Relaxed structures: amorphous SiO2/HfO2 with an oxide layer of 75% Be and 25% Mo

Each slab has the added oxide between SiO2 below and HfO2 above. Learned potentials melted, quenched and relaxed it. DFT then relaxed only its middle, for up to 12 steps.

A slab (Be6Hf24Mo2O108Si24), relaxed in r2SCAN:
164
Lattice="10.5 0 0 0 10.5 0 0 0 28" pbc="T T F"
O 7.549 8.555 5.046
O 9.002 6.321 5.227
O 10.416 8.448 5.183
O 5.518 10.246 5.39
O 6.22 2.295 5.578
Si 8.935 7.883 5.587
O 3.552 1.296 5.688
O 8.865 1.651 5.771
O 2.024 6.709 5.84
O 2.268 9.375 5.799
O 0.997 1.225 5.916
O 8.237 4.099 6.037
O 0.493 4.634 5.986
Si 5.123 1.172 6.068
Si 1.264 8.144 6.087
Si 6.49 9.203 6.125
Si 2.34 0.419 6.322
Si 7.66 2.62 6.29
Si 9.44 5.14 6.256
Si 10.136 1.412 6.741
Si 1.809 5.321 6.706
O 3.163 4.462 7.009
O 5.609 8.139 6.98
O 8.773 8.165 7.196
O 7.305 10.165 7.173
O 9.89 0.076 7.619
O 0.75 8.021 7.636
O 5.156 1.197 7.706
O 9.471 5.821 7.733
O 10.246 2.674 7.769
O 2.434 0.303 7.932
O 7.465 2.416 7.894
Si 8.641 9.618 7.898
O 1.423 5.681 8.259
O 5.323 3.706 8.406
Si 4.047 4.688 8.4
O 4.529 6.225 8.412
Si 0.167 6.698 8.432
Si 5.025 7.752 8.456
Si 6.013 2.256 8.603
O 3.753 8.69 8.873
Si 2.739 9.895 9.257
Si 10.377 2.88 9.373
O 6.201 7.862 9.53
O 8.333 9.397 9.488
O 3.388 4.361 9.828
O 9.7 4.274 9.873
O 1.365 2.817 10.028
O 10.229 6.849 9.964
O 1.318 9.472 9.969
O 9.499 1.732 10.071
O 6.355 1.869 10.092
Si 7.158 8.751 10.472
O 3.51 0.085 10.559
Si 10.305 5.452 10.78
Si 2.293 3.877 10.899
O 6.217 9.976 11.051
O 1.329 5.181 11.169
Si 6.626 0.994 11.41
Si 0.756 9.559 11.516
Si 9.576 1.505 11.665
O 7.658 7.922 11.726
O 4.109 8.174 11.922
O 0.321 0.553 11.963
O 8.139 0.893 12.031
O 10.166 8.539 11.953
Si 3.607 9.778 11.962
O 9.487 5.529 12.214
O 2.84 3.45 12.327
O 2.086 9.288 12.447
O 5.833 1.785 12.533
O 9.835 2.885 12.493
Be 8.914 7.971 12.498
Si 9.232 4.175 13.242
O 3.857 5.772 13.25
Mo 3.094 7.309 13.258
O 4.142 10.496 13.266
O 1.393 6.817 13.373
Be 3.288 4.157 13.622
Be 10.424 6.248 13.575
O 7.732 3.959 13.702
O 9.28 7.349 14.029
Hf 6.237 2.615 14.214
O 10.285 4.812 14.329
O 4.607 3.65 14.491
O 3.663 8.166 14.734
O 8.997 9.972 14.982
O 2.372 4.522 15.055
O 5.671 0.891 15.245
Hf 4.059 10.18 15.23
O 0.937 8.411 15.472
Mo 9.655 8.492 15.46
O 7.338 2.525 15.962
O 2.356 0.207 16.115
Hf 0.693 4.452 16.235
Hf 3.948 4.32 16.332
O 0.066 2.625 16.486
O 5.832 5.161 16.644
Be 1.567 9.298 16.647
O 9.267 5.122 16.706
O 8.958 7.952 17.03
Hf 7.578 4.191 17.052
O 4.956 9.944 17.08
O 4.879 2.659 17.166
O 0.208 9.999 17.206
Hf 6.371 1.128 17.255
O 3.643 6.099 17.407
Hf 1.07 1.312 17.508
O 2.409 3.371 17.546
O 0.978 6.096 17.5
Be 2.314 6.909 17.604
O 2.469 8.504 17.746
O 7.697 10.365 17.945
O 7.728 2.841 18.473
O 7.482 5.877 18.465
Hf 5.436 6.131 18.495
Hf 9.534 6.194 18.537
Hf 3.877 9.629 18.72
Hf 9.354 9.758 18.7
O 2.627 0.884 18.782
Hf 3.81 2.56 18.856
O 5.166 0.979 19.176
O 10.289 1.038 19.167
O 9.966 4.324 19.245
O 5.055 8.01 19.21
O 4.94 4.371 19.261
O 10.168 7.972 19.29
Be 8.95 3.093 19.369
O 3.809 2.714 20.894
O 9.061 2.717 20.884
O 3.81 6.211 20.893
O 9.062 6.209 20.883
O 3.814 9.71 20.892
O 9.065 9.709 20.883
O 1.089 2.705 21.085
O 6.336 2.709 21.089
O 1.089 6.205 21.088
O 6.338 6.208 21.089
O 1.091 9.706 21.082
O 6.339 9.708 21.084
Hf 5.226 0.958 21.377
Hf 10.479 0.955 21.367
Hf 5.224 4.459 21.379
Hf 10.476 4.456 21.37
Hf 5.227 7.959 21.377
Hf 10.479 7.954 21.368
Hf 2.56 2.704 22.478
Hf 7.814 2.709 22.471
Hf 2.561 6.204 22.478
Hf 7.815 6.207 22.472
Hf 2.561 9.704 22.475
Hf 7.815 9.707 22.469
O 3.857 0.958 22.849
O 9.109 0.961 22.837
O 9.107 4.461 22.845
O 3.857 7.957 22.849
O 9.109 7.957 22.84
O 1.414 0.953 22.899
O 6.67 0.957 22.899
O 1.414 4.453 22.901
O 3.854 4.459 22.852
O 6.667 4.458 22.902
O 1.414 7.957 22.899
O 6.668 7.96 22.9

A slab (Be6Hf24Mo2O108Si24), relaxed in r2SCAN:
164
Lattice="10.5 0 0 0 10.5 0 0 0 28" pbc="T T F"
O 5.884 4.93 5.116
O 6.747 2.186 5.202
O 7.482 9.965 5.268
O 4.007 6.961 5.401
O 6.456 7.503 5.414
O 4.28 2.982 5.565
O 2.08 8.963 5.608
O 2.395 1.121 5.684
O 1.597 6.34 5.738
Si 5.82 3.424 5.772
O 1.711 3.65 5.768
Si 5.43 6.338 5.843
Si 7.099 0.85 6.069
Si 2.645 7.499 6.09
O 8.898 7.745 6.127
Si 7.484 8.54 6.08
Si 2.865 2.581 6.205
O 9.919 5.189 6.187
Si 1.023 4.974 6.379
Si 1.762 10.338 6.439
O 0.201 0.15 6.768
O 5.765 0.5 6.968
Si 9.241 6.435 7.017
O 8.332 1.097 7.088
O 6.34 3.605 7.313
O 5.428 6.012 7.459
O 7.07 8.876 7.628
O 7.943 5.783 7.708
O 2.886 7.628 7.695
O 3.097 2.569 7.804
Si 9.657 0.679 7.899
O 2.472 10.2 7.883
O 1.308 4.886 7.981
Si 6.574 5.019 8.095
O 10.321 6.966 8.138
Si 6.027 9.979 8.219
Si 3.154 8.936 8.616
O 10.076 2.051 8.693
O 4.735 9.194 8.746
Si 2.38 3.789 8.754
O 9.538 9.957 8.957
O 6.751 0.446 9.252
O 3.501 4.45 9.711
O 6.735 4.553 9.675
O 9.721 4.814 9.733
Si 10.031 6.457 9.672
Si 10.286 3.248 9.792
O 1.381 3.216 9.882
O 2.574 8.756 10.095
O 8.95 7.608 10.212
Si 9.28 9.237 10.394
O 0.874 6.736 10.531
Si 6.815 0.523 10.859
O 6.825 2.178 11.148
Si 1.448 8.163 11.067
Si 6.576 3.813 11.156
O 0.212 9.208 11.219
O 8.22 10.176 11.182
O 9.796 2.687 11.253
Si 3.593 4.09 11.335
O 5.607 10.163 11.364
O 3.27 2.616 11.748
O 5.15 4.369 11.677
O 2.652 5.159 12.184
O 7.513 4.379 12.416
O 2.234 7.813 12.444
Be 4.634 9.663 12.35
Be 3.15 1.652 12.911
Mo 10.36 2.07 12.909
O 3.67 0.174 12.987
O 1.434 1.42 13.042
Si 2.347 6.368 13.182
O 9.238 0.811 13.361
O 4.982 8.739 13.616
Si 6.965 4.781 13.914
O 0.817 6.313 13.925
O 6.58 0.48 13.971
O 10.227 3.314 14.14
O 6.263 6.211 14.059
Be 7.906 1.056 14.193
O 5.937 3.621 14.426
O 3.369 6.402 14.416
O 3.787 2.133 14.451
O 9.4 8.334 14.48
Hf 4.832 0.199 14.626
O 8.2 4.793 15.023
Hf 5.009 7.392 14.993
Mo 0.176 7.478 15.199
O 8.264 2.031 15.301
Be 9.067 3.418 15.274
Si 4.83 2.947 15.373
O 1.339 8.752 15.578
O 4.685 9.313 16.132
O 5.387 1.652 16.288
O 4.289 4.051 16.456
O 1.088 6.403 16.694
O 9.28 7.176 16.694
O 6.567 7.057 16.757
O 9.373 3.588 16.873
O 3.782 7.03 16.897
O 7.138 10.457 17.054
Hf 7.848 1.872 17.241
O 1.816 3.313 17.171
O 6.841 3.65 17.165
Hf 2.664 5.16 17.23
Hf 7.973 5.299 17.161
O 2.966 0.38 17.283
Hf 2.783 8.912 17.252
Hf 7.877 8.702 17.372
Be 2.531 1.836 17.938
Hf 4.998 0.369 18.117
Hf 0.198 3.33 18.422
Hf 0.072 6.975 18.446
O 9.398 1.451 18.471
Hf 5.272 3.629 18.461
Hf 5.217 7.062 18.461
O 9.482 9.115 18.48
O 3.98 2.089 18.597
O 9.295 5.399 18.631
O 4.269 8.95 18.647
O 4.037 5.271 18.713
O 1.55 8.425 18.745
O 6.593 5.427 18.845
O 6.481 1.78 18.867
O 1.35 5.253 18.885
O 6.765 8.489 18.924
O 1.378 1.784 18.994
Be 9.85 0.059 19.118
O 0.169 0.031 20.542
O 5.42 0.028 20.544
O 5.416 3.518 20.546
O 0.167 7.017 20.541
O 5.418 7.018 20.539
O 0.165 3.518 20.552
O 2.693 0.021 20.733
O 7.943 0.024 20.74
O 2.69 3.517 20.746
O 7.941 3.521 20.749
O 2.689 7.015 20.73
O 7.94 7.022 20.737
Hf 1.573 1.768 21.032
Hf 6.825 1.772 21.034
Hf 1.573 5.265 21.031
Hf 6.825 5.271 21.028
Hf 1.577 8.769 21.019
Hf 6.828 8.773 21.027
Hf 4.159 0.018 22.123
Hf 9.413 0.022 22.127
Hf 4.161 3.516 22.129
Hf 9.409 3.52 22.135
Hf 4.158 7.015 22.118
Hf 9.409 7.021 22.124
O 0.201 1.768 22.506
O 5.449 1.77 22.503
O 0.2 5.273 22.503
O 5.449 5.269 22.495
O 0.201 8.773 22.486
O 3.01 8.766 22.544
O 5.449 8.769 22.491
O 3.01 1.764 22.558
O 8.261 1.771 22.562
O 3.011 5.271 22.555
O 8.259 5.276 22.557
O 8.262 8.771 22.555

A slab (Be6Hf24Mo2O108Si24), relaxed in r2SCAN:
164
Lattice="10.5 0 0 0 10.5 0 0 0 28" pbc="T T F"
O 0.84 8.941 5.059
O 9.098 7.178 5.301
O 3.725 9.862 5.322
O 5.346 7.885 5.378
O 6.382 10.398 5.513
O 1.665 0.791 5.625
O 8.989 4.465 5.563
O 8.192 1.866 5.718
O 2.261 3.598 5.79
O 4.191 5.452 5.754
O 6.791 5.821 5.779
Si 9.937 8.491 5.838
Si 2.143 9.735 5.763
Si 5.168 9.394 5.946
O 8.937 9.77 5.927
Si 8.383 5.905 6.048
Si 7.77 0.373 6.226
Si 5.375 6.476 6.176
Si 1.586 2.216 6.388
Si 9.028 3.075 6.415
O 0.037 2.566 6.594
Si 2.922 4.879 6.582
O 1.899 6.135 6.821
O 2.336 8.826 7.124
O 10.449 7.977 7.292
Si 1.474 7.513 7.6
O 5.347 9.317 7.574
O 8.534 5.994 7.673
O 7.542 0.557 7.822
O 2.355 1.893 7.774
O 5.153 6.781 7.773
O 8.458 3.424 7.913
O 3.437 4.273 8.013
Si 5.214 8.133 8.689
Si 2.932 2.97 8.828
Si 8.52 4.809 8.783
O 1.246 7.099 9.175
Si 7.768 0.916 9.355
O 7.071 4.861 9.524
O 4.157 2.254 9.623
O 9.808 5.193 9.697
O 6.532 7.907 9.659
O 3.99 8.283 9.725
O 9.179 1.589 9.806
O 9.181 7.75 9.844
O 6.606 1.875 9.872
O 1.8 3.346 9.938
Si 10.403 6.692 10.043
O 7.755 10.007 10.12
Si 7.859 8.451 10.451
Si 5.297 2.216 10.788
Si 6.135 5.11 10.807
O 4.823 6.062 10.803
Si 4.191 7.522 11.174
Si 9.54 1.782 11.381
O 5.638 3.698 11.402
O 0.653 1.514 11.503
Si 1.712 2.756 11.457
O 0.309 6.723 11.61
O 7.171 5.967 11.748
O 2.768 7.288 11.878
O 5.531 1.056 11.97
O 3.199 2.499 12.042
O 9.306 3.251 11.962
O 8.031 8.425 12.112
O 8.569 0.718 12.235
O 4.993 8.469 12.21
O 0.081 9.266 12.39
Be 6.998 0.727 12.535
O 1.337 3.825 12.681
Be 9.081 9.669 12.693
Mo 1.249 7.96 12.762
Be 2.827 3.479 13.225
Mo 7.518 6.588 13.436
Hf 4.525 10.045 13.418
O 2.514 9.332 13.626
Hf 9.933 4.058 13.708
O 9.128 5.978 13.742
O 6.58 10.422 13.814
O 6.552 5.42 14.241
O 0.902 7.191 14.207
O 3.639 1.116 14.366
O 8.318 3.29 14.428
O 8.992 9.839 14.359
O 3.452 3.712 14.556
O 7.162 7.972 14.595
Si 7.492 9.551 14.847
O 0.671 1.029 14.948
Be 10.189 10.389 15.162
O 4.523 9.465 15.338
Si 3.791 2.404 15.378
O 0.45 3.675 15.406
Hf 2.289 10.233 15.542
Hf 7.102 3.892 15.9
Be 0.842 2.229 15.966
O 5.236 2.483 16.133
O 0.378 9.485 16.163
O 2.584 1.834 16.415
O 7.079 9.803 16.366
Be 5.513 9.411 16.492
O 8.71 5.044 16.676
O 6.247 5.216 17.064
O 7.536 2.415 17.211
O 1.453 5.881 17.232
Hf 0.073 4.445 17.336
O 2.483 9.296 17.302
O 0.375 2.378 17.554
O 5.408 9.08 17.948
O 9.096 8.115 17.989
Hf 0.266 9.203 18.156
Hf 5.453 2.235 18.27
O 3.875 3.334 18.403
O 9.231 0.108 18.508
Hf 7.559 5.496 18.496
Hf 7.524 9.199 18.534
O 3.977 0.782 18.648
Hf 2.349 2.118 18.602
Si 2.12 6.097 18.73
O 3.499 7.006 18.701
Hf 8.659 2.057 18.798
Hf 3.654 9.026 18.831
O 9.217 4.037 18.892
O 1.311 0.324 19.15
O 6.756 0.701 19.109
O 1.497 4.365 19.072
O 6.843 7.343 19.133
O 6.556 3.79 19.19
O 1.103 7.447 19.161
O 2.568 2.209 20.749
O 7.816 2.22 20.74
O 2.57 5.714 20.747
O 7.819 5.706 20.74
O 2.566 9.211 20.748
O 7.814 9.207 20.739
O 0.042 2.213 20.934
O 5.29 2.213 20.935
O 0.045 5.714 20.939
O 5.293 5.712 20.933
O 0.04 9.213 20.934
O 5.288 9.213 20.936
Hf 1.159 0.462 21.23
Hf 6.405 0.463 21.223
Hf 1.162 3.962 21.231
Hf 6.413 3.962 21.226
Hf 1.161 7.463 21.232
Hf 6.408 7.463 21.222
Hf 3.827 2.211 22.331
Hf 9.074 2.212 22.324
Hf 3.83 5.71 22.328
Hf 9.074 5.71 22.326
Hf 3.824 9.21 22.331
Hf 9.072 9.21 22.323
O 2.533 0.461 22.702
O 7.782 0.464 22.688
O 2.538 3.964 22.701
O 7.785 3.964 22.701
O 2.536 7.464 22.704
O 7.784 7.459 22.692
O 4.976 0.462 22.755
O 10.223 0.462 22.752
O 4.98 3.961 22.753
O 10.227 3.96 22.754
O 4.978 7.461 22.752
O 10.224 7.463 22.756

A slab (Be6Hf24Mo2O108Si24), relaxed in r2SCAN:
164
Lattice="10.5 0 0 0 10.5 0 0 0 28" pbc="T T F"
O 9.739 0.756 5.029
O 1.187 9.284 5.159
O 8.251 6.157 5.44
O 9.006 8.667 5.357
O 8.738 3.546 5.456
Si 10.173 9.781 5.615
O 2.245 6.961 5.816
O 3.973 8.956 5.758
O 6.047 0.08 5.874
Si 9.345 2.083 5.94
O 5.645 2.652 5.965
O 3.972 4.904 5.965
O 6.487 8.022 6.027
Si 2.411 8.58 6.03
Si 8.047 7.609 6.154
Si 8.325 4.835 6.377
Si 5.438 9.182 6.433
O 3.032 2.526 6.483
O 0.265 2.458 6.606
Si 4.377 3.445 6.597
Si 6.451 1.424 6.678
Si 2.793 5.747 6.744
O 8.058 1.578 6.8
Si 1.647 2.975 7.238
O 1.712 4.614 7.216
O 6.914 4.845 7.224
O 10.213 9.863 7.236
O 9.506 5.06 7.49
O 2.159 9.079 7.566
O 8.411 7.379 7.763
O 3.34 6.514 8.056
O 5.422 9.258 8.076
O 5.941 1.275 8.21
O 4.755 3.789 8.157
O 0.404 7.352 8.159
Si 0.667 8.96 8.18
Si 9.608 6.411 8.388
Si 6.05 4.673 8.605
O 1.731 2.239 8.667
Si 5.292 0.057 9.059
O 5.518 6.028 9.339
O 3.8 0.605 9.399
Si 4.001 6.601 9.54
O 7.04 3.864 9.565
O 0.409 9.502 9.681
Si 2.788 1.794 9.799
O 9.584 6.029 9.948
O 3.718 8.033 10.233
O 3.488 3.168 10.309
O 8.043 1.482 10.396
O 6.11 10.221 10.409
Si 7.791 3.056 10.728
O 1.138 4.468 10.792
O 3.322 5.737 10.82
O 1.886 1.333 11.021
O 9.225 3.687 11.028
Si 10.131 5.01 11.131
Si 10.18 9.302 11.127
O 8.549 9.416 11.07
Si 7.474 0.17 11.175
Si 2.682 4.261 11.18
O 0.513 8.002 11.737
O 6.831 3.189 12.017
Hf 2.71 7.974 11.987
O 0.035 10.485 12.156
Si 1.525 0.565 12.361
O 2.577 9.812 12.504
O 10.087 5.701 12.559
O 7.084 0.657 12.689
O 2.902 3.817 12.713
Be 0.176 7.014 13.047
O 4.529 7.371 13.06
Si 6.68 2.156 13.273
O 1.449 1.57 13.582
O 5.05 2.2 13.567
O 1.889 7.114 13.674
Si 3.908 3.309 13.888
O 7.17 7.167 13.91
O 4.757 4.769 14.002
Mo 5.551 6.405 14.128
O 7.58 2.639 14.483
O 10.011 7.588 14.463
O 3.109 2.88 15.206
O 6.897 5.159 15.253
Be 7.926 3.816 15.401
Hf 1.328 7.901 15.406
Hf 1.433 1.641 15.506
Hf 8.505 6.69 15.483
O 2.19 10.122 15.47
O 9.291 4.846 15.628
O 10.15 0.739 15.719
O 5.106 6.853 15.786
Be 0.15 4.839 16.355
O 0.712 6.322 16.677
O 2.884 7.811 16.711
O 0.731 3.431 16.779
O 8.637 8.376 16.794
O 7.332 0.193 16.859
Be 4.418 7.686 16.943
O 7.351 3.453 16.979
O 4.832 9.276 16.971
Hf 6.106 5.062 17.137
Hf 9.566 10.196 17.205
O 0.75 8.974 17.271
Hf 2.773 9.908 17.342
O 4.178 4.398 17.495
O 7.497 6.341 17.49
O 4.234 0.975 17.739
O 1.602 1.054 17.722
Mo 5.967 10.435 17.882
Be 3.643 5.672 18.208
O 4.749 6.821 18.251
O 9.413 1.389 18.39
Hf 0.701 2.636 18.605
Hf 1.005 7.364 18.605
Hf 7.949 2.707 18.718
Hf 4.383 2.773 18.728
Hf 8.26 7.67 18.77
O 6.22 1.414 18.988
O 9.786 6.549 19.036
O 2.585 6.243 19.149
O 6.416 9.178 19.093
O 2.548 3.361 19.227
O 9.555 3.802 19.201
O 6.103 3.97 19.158
O 2.732 8.832 19.175
O 9.487 9.232 19.185
Be 3.731 7.47 19.377
O 0.822 2.62 20.835
O 4.346 2.621 20.838
O 7.834 2.619 20.841
O 0.837 7.871 20.833
O 4.356 7.873 20.831
O 7.846 7.87 20.836
O 0.839 5.146 21.033
O 4.344 5.148 21.034
O 7.84 5.149 21.039
O 0.837 10.399 21.026
O 4.342 10.4 21.024
O 7.84 10.4 21.033
Hf 2.589 4.04 21.318
Hf 6.092 4.035 21.327
Hf 9.586 4.034 21.324
Hf 2.591 9.29 21.311
Hf 6.093 9.285 21.314
Hf 9.588 9.285 21.317
Hf 0.833 1.372 22.418
Hf 4.338 1.371 22.419
Hf 7.836 1.372 22.426
Hf 0.842 6.624 22.419
Hf 4.347 6.626 22.418
Hf 7.845 6.626 22.425
O 2.587 0.231 22.836
O 6.084 0.225 22.842
O 9.589 0.226 22.844
O 2.581 2.67 22.785
O 6.086 2.668 22.803
O 9.58 2.669 22.802
O 2.593 5.484 22.842
O 9.595 5.478 22.848
O 2.597 7.924 22.782
O 6.097 7.922 22.794
O 9.593 7.921 22.796
O 6.092 5.48 22.85

A slab (Be6Hf24Mo2O108Si24), relaxed in r2SCAN:
164
Lattice="10.5 0 0 0 10.5 0 0 0 28" pbc="T T F"
O 8.508 2.124 5.202
O 8 7.351 5.213
O 0.157 7.94 5.169
O 2.84 7.321 5.252
O 0.565 1.267 5.356
O 5.884 2.443 5.441
O 5.411 6.386 5.417
O 2.162 9.77 5.366
O 3.276 1.653 5.573
O 7.429 4.682 5.57
O 9.048 9.944 5.568
Si 1.643 8.293 5.749
Si 9.534 1 5.835
Si 9.2 8.319 5.819
Si 7.337 3.072 5.875
Si 6.974 6.236 5.888
Si 1.981 0.748 5.982
Si 3.934 6.487 6.111
O 3.195 5.057 6.336
Si 4.66 1.943 6.391
O 4.979 0.571 7.207
O 1.437 8.235 7.346
O 9.583 1.3 7.438
O 9.196 7.953 7.422
O 7.467 2.858 7.483
O 4.41 3.12 7.48
O 7.012 6.582 7.49
O 1.915 0.639 7.627
Si 3.121 4.091 7.624
O 4.149 7.168 7.553
O 1.792 3.168 7.756
O 7.395 0.229 8.053
Si 8.22 1.629 8.242
Si 8.152 7.243 8.45
Si 5.835 0.018 8.46
O 5.452 8.946 8.634
Si 1.863 1.843 8.719
O 0.996 6.229 8.914
Si 1.532 7.778 8.881
Si 4.52 7.69 9.005
O 3.205 4.729 9.119
O 8.847 5.959 9.131
O 2.996 7.985 9.571
O 7.92 8.346 9.648
O 3.206 2.166 9.65
O 8.456 2.228 9.677
O 0.706 1.649 9.8
Si 10.268 5.622 9.759
O 5.539 0.532 9.987
O 10.322 4.072 10.015
O 5.26 6.618 9.962
O 0.541 8.504 9.965
Si 3.241 3.653 10.37
Si 0.495 2.868 10.858
Si 7.942 9.208 11.062
O 8.269 0.304 11.22
Si 8.455 1.894 11.243
O 1.914 3.501 11.333
O 4.405 4.304 11.26
O 10.322 6.316 11.281
Si 4.945 5.878 11.408
Si 0.158 7.986 11.46
Si 5.266 10.336 11.513
O 6.454 9.154 11.668
O 3.884 9.536 11.682
O 9.916 2.289 11.9
O 7.423 2.959 11.867
O 9.238 8.617 11.871
Be 3.224 8.197 11.965
O 6.396 5.534 12.108
O 3.91 6.832 12.159
O 1.413 8.116 12.49
O 5.468 1.019 12.575
Be 9.92 5.63 12.743
Si 7.119 4.251 12.8
O 0.603 4.612 13.335
O 8.554 4.803 13.384
Be 5.394 2.032 13.652
O 10.015 6.815 13.731
O 6.099 3.599 13.911
Be 0.753 7.72 13.945
O 3.406 4.733 14.167
Mo 1.715 4.426 14.7
O 1.825 2.499 14.763
O 4.448 2.054 14.879
Hf 9.364 5.556 15.232
O 0.716 8.67 15.159
Be 3.069 1.648 15.315
O 7.671 1.718 15.346
O 1.335 6.157 15.324
Hf 4.767 4.002 15.523
O 7.924 6.788 15.57
Be 10.203 9.696 15.652
O 10.226 0.667 15.866
O 0.27 4.004 16.037
O 8.306 4.177 16.495
O 2.561 0.952 16.574
Hf 0.803 2.034 16.644
O 2.997 3.911 16.596
O 5.281 5.641 16.644
Mo 7.721 2.375 16.886
O 9.502 8.979 16.91
O 6.015 3.095 17.033
Hf 1.006 7.709 16.983
O 2.832 8.758 16.957
O 6.099 8.423 17.189
O 9.924 6.298 17.294
Hf 7.985 7.544 17.354
Hf 4.287 7.351 17.529
O 9.503 2.405 17.72
O 2.363 6.426 17.734
O 7.655 0.734 17.937
O 4.564 0.696 18.305
Hf 2.785 10.321 18.287
Hf 9.45 4.491 18.354
O 0.926 0.839 18.471
Hf 2.775 4.642 18.508
Hf 6.026 4.725 18.51
O 7.684 5.982 18.527
Hf 6.059 9.998 18.534
Hf 9.678 10.301 18.506
O 0.738 8.779 18.806
O 0.895 3.867 18.855
O 4.372 3.523 19.017
O 7.724 3.499 18.997
O 4.497 6.059 18.994
O 4.339 8.773 19.014
O 7.974 8.924 19.005
O 2.61 4.735 20.61
O 6.107 4.741 20.607
O 9.608 4.735 20.605
O 2.611 9.983 20.609
O 6.108 9.99 20.605
O 9.605 9.986 20.606
O 2.607 2.206 20.801
O 6.107 2.213 20.8
O 9.609 2.209 20.802
O 2.607 7.456 20.803
O 6.108 7.463 20.806
O 9.608 7.458 20.796
Hf 0.859 3.323 21.091
Hf 4.357 3.326 21.091
Hf 7.858 3.327 21.088
Hf 0.858 8.572 21.088
Hf 4.356 8.575 21.093
Hf 7.858 8.577 21.089
Hf 2.607 0.736 22.193
Hf 6.107 0.74 22.19
Hf 9.606 0.738 22.191
Hf 2.607 5.986 22.194
Hf 6.107 5.99 22.194
Hf 9.607 5.989 22.188
O 0.857 1.884 22.62
O 4.357 1.886 22.617
O 7.856 1.887 22.615
O 0.857 4.693 22.562
O 4.359 4.694 22.566
O 7.858 4.695 22.562
O 0.855 7.135 22.617
O 4.355 7.136 22.621
O 7.861 7.137 22.616
O 0.856 9.942 22.56
O 4.359 9.944 22.566
O 7.858 9.945 22.564

A slab (Be6Hf24Mo2O108Si24), relaxed in r2SCAN:
164
Lattice="10.5 0 0 0 10.5 0 0 0 29" pbc="T T F"
O 2.934 7.616 5.395
O 2.021 5.082 5.548
O 2.283 10.496 5.763
O 10.009 3.853 5.914
O 4.697 5.555 5.953
Si 3.159 6.142 6.079
O 1.854 2.555 6.168
O 7.084 4.106 6.169
Si 1.091 3.98 6.347
Si 2.674 8.983 6.277
O 6.705 0.15 6.527
Si 2.622 1.268 6.747
O 4.266 1.364 6.735
O 9.384 10.019 6.724
Si 8.585 3.684 6.76
Si 6.032 5.204 6.843
O 4.204 9.258 6.854
Si 5.177 0.056 7.134
O 8.49 2.088 7.104
O 6.965 6.523 7.096
O 1.292 8.655 7.108
Si 8.154 0.487 7.255
O 9.471 7.399 7.327
Si 10.236 8.835 7.52
O 2.877 6.383 7.666
O 1.141 4.42 7.913
O 8.774 4.814 7.941
Si 8.352 6.4 7.959
O 2.164 1.002 8.307
O 5.543 4.683 8.317
Si 2.068 5.465 8.729
O 5.476 10.496 8.697
O 8.065 0.122 8.833
O 10.206 9.215 9.1
O 3.263 4.671 9.514
O 8.119 6.813 9.539
Si 4.785 5.222 9.606
O 4.727 6.857 9.639
O 10.415 1.28 9.682
Si 1.572 1.264 9.803
O 1.242 6.274 9.787
Si 9.517 10.461 9.835
Si 6.524 10.192 9.854
O 6.42 8.673 10.366
O 1.858 10.359 10.539
O 2.037 2.558 10.652
O 6.417 0.793 10.945
O 5.614 4.675 10.864
Si 5.072 7.833 10.883
O 10.048 7.389 11.132
O 4.073 9.088 11.082
Si 8.523 6.921 11.157
O 8.709 10.185 11.159
Si 0.967 6.681 11.344
O 4.271 1.939 11.61
Si 2.553 9.35 11.578
O 1.982 7.882 11.71
Si 3.048 2.924 11.942
O 8.1 5.663 12.001
O 5.111 6.842 12.178
Si 5.581 1.239 12.268
O 3.677 4.379 12.406
Si 5.16 5.161 12.361
O 1.049 5.527 12.414
O 8.095 8.078 12.4
Si 8.877 9.516 12.699
O 0.017 9.698 12.76
O 10.118 1.763 12.932
O 6.558 2.28 12.949
O 2.478 10.18 12.995
O 5.109 0.068 13.243
O 2.229 2.419 13.261
Mo 0.755 0.764 13.648
O 6.106 4.879 13.613
Be 3.756 10.414 13.833
Be 0.546 5.655 13.86
Hf 8.086 6.216 14.033
O 8.23 10.21 13.96
O 9.918 6.612 14.227
O 8.618 4.283 14.502
Hf 6.982 3.093 14.645
Be 2.05 3.268 14.643
O 1.09 4.588 14.965
O 0.044 0.076 15.123
O 3.433 0.154 15.316
Be 8.79 0.313 15.31
O 1.081 2.144 15.259
O 3.113 6.59 15.263
O 8.519 1.993 15.623
O 3.357 3.623 15.581
O 5.571 1.785 15.666
O 7.194 6.937 15.813
Hf 9.899 3.54 15.989
O 6.261 4.287 16.125
Si 4.845 0.404 16.178
Mo 2.741 5.302 16.284
O 5.718 9.646 16.473
Be 6.676 5.707 16.593
Hf 1.93 1.016 16.735
O 8.446 10.217 16.748
O 9.027 4.911 17.057
Hf 4.973 3.182 17.215
O 1.413 5.803 17.402
O 3.968 1.067 17.452
O 4.076 5.216 17.523
Hf 7.303 8.684 17.493
O 1.965 2.73 17.687
O 0.937 10.252 17.747
O 9.953 2.522 17.825
Hf 8.355 1.234 18.117
O 6.688 2.292 18.154
O 6.514 5.71 18.163
O 8.539 7.465 18.454
Hf 8.472 5.535 18.802
O 5.81 8.372 18.934
Be 3.846 1.423 19.035
O 4.452 2.915 19.102
O 7.533 10.122 19.112
Hf 0.963 2.898 19.394
Hf 1.39 6.155 19.431
O 0.62 7.939 19.377
Hf 5.219 6.533 19.476
O 2.243 1.04 19.702
O 10.284 4.74 19.677
Hf 0.701 9.851 19.67
O 2.37 4.344 19.754
O 3.309 7.133 19.799
O 9.795 0.931 19.86
O 4.699 0.577 19.976
O 7.797 3.846 19.982
Hf 5.983 2.926 20.491
Hf 6.029 9.751 20.576
O 5.087 4.931 20.762
O 7.545 6.245 20.949
O 6.947 1.289 21.14
O 5.479 7.607 21.331
O 1.952 9.415 21.329
O 1.587 2.771 21.455
O 1.806 6.031 21.469
O 9.963 9.39 21.453
Hf 3.163 0.779 21.591
Hf 8.769 0.636 21.744
O 4.212 2.597 21.744
Hf 8.802 4.459 21.709
O 9.849 6.249 21.707
Hf 3.106 4.392 21.769
Hf 3.394 7.816 21.778
O 9.458 2.555 21.948
O 4.39 9.739 22.016
Hf 8.465 7.758 22.114
O 7.462 9.552 22.112
O 6.893 3.971 22.489
Hf 6.02 5.835 22.568
O 4.024 5.982 22.829
Hf 0.77 9.489 23.042
Hf 0.595 2.604 23.149
Hf 0.709 6.142 23.168
O 1.983 0.82 23.254
O 9.978 0.638 23.436
O 2.063 7.867 23.408
O 1.975 4.246 23.477
O 9.999 4.429 23.489
O 7.295 6.962 23.519
O 10.036 7.899 23.593
